Relaxed surfaces of MnFeGe2Co4 (P4/mmm)

Miller indices refer to the conventional cell with roughly a = 4.0 Å, c = 5.7 Å. A slab's termination, or an adsorbate's site, needn't be the most stable one. Unless it was free, the lattice is the bulk crystal's, which may come from another functional.

A (100) slab (8 Co, 2 Fe, 4 Ge and 2 Mn atoms, net moment 21.3 μB), relaxed in RPBE with the first 8 atoms held:
16
Lattice="4.089 0 0 0 5.8056 0 0 0 20.4135" pbc="T T F"
Ge 2.045 0 5.826
Fe 2.045 2.903 5.911
Co 0 1.442 5.967
Co 0 4.363 5.967
Mn 0 0 7.935
Co 2.045 1.48 7.935
Ge 0 2.903 7.935
Co 2.045 4.325 7.935
Ge 2.045 0 9.986
Co 0 1.481 9.98
Fe 2.045 2.903 9.953
Co 0 4.324 9.98
Co 2.045 1.532 11.897
Co 2.045 4.273 11.897
Mn 0 0 12.079
Ge 0 2.903 12.125

A (100) slab with H added as an adsorbate (16 Co, 4 Fe, 8 Ge, 1 H and 4 Mn atoms, net moment 41.9 μB), relaxed in RPBE with the first 16 atoms held:
33
Lattice="4.089 5.8056 0 -4.089 5.8056 0 0 0 20.4135" pbc="T T F"
Ge -2.045 5.806 5.826
Ge 2.045 5.806 5.826
Fe -2.045 2.903 5.911
Fe 2.045 2.903 5.911
Co 0 1.442 5.967
Co 0 4.363 5.967
Co 0 7.248 5.967
Co 0 10.169 5.967
Mn 0 0 7.935
Ge 0 2.903 7.935
Co -2.045 4.325 7.935
Co 2.045 4.325 7.935
Mn 0 5.806 7.935
Co -2.045 7.286 7.935
Co 2.045 7.286 7.935
Ge 0 8.708 7.935
Ge 2.044 5.806 9.948
Co 0.001 1.478 9.982
Fe 2.043 2.911 9.954
Co -0.004 4.328 9.982
Ge -2.046 5.806 10.005
Co -0.004 7.283 9.982
Fe 2.043 8.7 9.954
Co 0.001 10.134 9.982
Co -2.047 4.24 11.894
Co 2.042 4.307 11.902
Co 2.042 7.304 11.902
Co -2.047 7.372 11.894
Ge -0.003 2.903 12.127
Mn -4.069 5.806 12.108
Mn -0.024 5.806 12.109
Ge -0.003 8.708 12.127
H 2.006 5.806 12.822

A (100) slab with H added as an adsorbate (16 Co, 4 Fe, 8 Ge, 1 H and 4 Mn atoms, net moment 42.2 μB), relaxed in RPBE with the first 16 atoms held:
33
Lattice="4.089 5.8056 0 -4.089 5.8056 0 0 0 20.4135" pbc="T T F"
Mn 0 0 5.834
Ge 0 2.903 5.787
Mn 0 5.806 5.834
Ge 0 8.708 5.787
Co -2.045 4.279 6.009
Co 2.045 4.279 6.009
Co -2.045 7.332 6.009
Co 2.045 7.332 6.009
Co 0 1.48 7.935
Fe -2.045 2.903 7.935
Fe 2.045 2.903 7.935
Co 0 4.325 7.935
Ge -2.045 5.806 7.935
Ge 2.045 5.806 7.935
Co 0 7.286 7.935
Co 0 10.131 7.935
Mn 0 0.005 9.95
Ge 0 2.903 9.95
Co -2.046 4.331 9.991
Co 2.046 4.331 9.991
Mn 0 5.801 9.95
Co -2.043 7.28 9.99
Co 2.043 7.28 9.99
Ge 0 8.708 9.976
Co 0 1.454 11.935
Co 0 4.352 11.935
Co 0 7.235 11.927
Co 0 10.181 11.928
Fe -2.032 8.708 12.037
Fe 2.032 8.708 12.037
Ge -2.045 5.806 12.085
Ge 2.045 5.806 12.085
H 0 2.902 12.884

A (100) slab with N added as an adsorbate (16 Co, 4 Fe, 8 Ge, 4 Mn and 1 N atoms, net moment 40.7 μB), relaxed in RPBE with the first 16 atoms held:
33
Lattice="4.089 5.8056 0 -4.089 5.8056 0 0 0 20.4135" pbc="T T F"
Ge -2.045 5.806 5.826
Ge 2.045 5.806 5.826
Fe -2.045 2.903 5.911
Fe 2.045 2.903 5.911
Co 0 1.442 5.967
Co 0 4.363 5.967
Co 0 7.248 5.967
Co 0 10.169 5.967
Mn 0 0 7.935
Ge 0 2.903 7.935
Co -2.045 4.325 7.935
Co 2.045 4.325 7.935
Mn 0 5.806 7.935
Co -2.045 7.286 7.935
Co 2.045 7.286 7.935
Ge 0 8.708 7.935
Ge 2.045 5.806 9.906
Co -0.043 1.465 10.01
Fe -2.045 2.957 9.962
Co 0.043 4.34 10.01
Ge -2.045 5.806 9.975
Co 0.043 7.271 10.01
Fe -2.045 8.655 9.962
Co -0.043 10.146 10.01
Co -2.045 4.373 11.903
Co -2.045 7.238 11.903
Co 2.045 4.14 11.986
Co 2.045 7.471 11.986
Ge 0 2.903 12.114
Ge 0 8.708 12.114
Mn 0.107 5.806 12.18
Mn 3.982 5.806 12.18
N 2.045 5.806 12.682

A (100) slab (16 Co, 4 Fe, 8 Ge and 4 Mn atoms, net moment 42.4 μB), relaxed in RPBE with the first 16 atoms held:
32
Lattice="4.089 5.8056 0 -4.089 5.8056 0 0 0 20.4135" pbc="T T F"
Ge -2.045 5.806 5.826
Ge 2.045 5.806 5.826
Fe -2.045 2.903 5.911
Fe 2.045 2.903 5.911
Co 0 1.442 5.967
Co 0 4.363 5.967
Co 0 7.248 5.967
Co 0 10.169 5.967
Mn 0 0 7.935
Ge 0 2.903 7.935
Co -2.045 4.325 7.935
Co 2.045 4.325 7.935
Mn 0 5.806 7.935
Co -2.045 7.286 7.935
Co 2.045 7.286 7.935
Ge 0 8.708 7.935
Co 0 1.481 9.979
Fe -2.045 2.903 9.951
Fe 2.045 2.903 9.951
Co 0 4.325 9.979
Ge -2.045 5.806 9.986
Ge 2.045 5.806 9.985
Co 0 7.286 9.979
Co 0 10.13 9.979
Co -2.045 4.27 11.895
Co 2.045 4.27 11.894
Co -2.045 7.341 11.895
Co 2.045 7.341 11.894
Mn 0 0 12.078
Ge 0 2.903 12.121
Mn 0 5.806 12.078
Ge 0 8.708 12.121
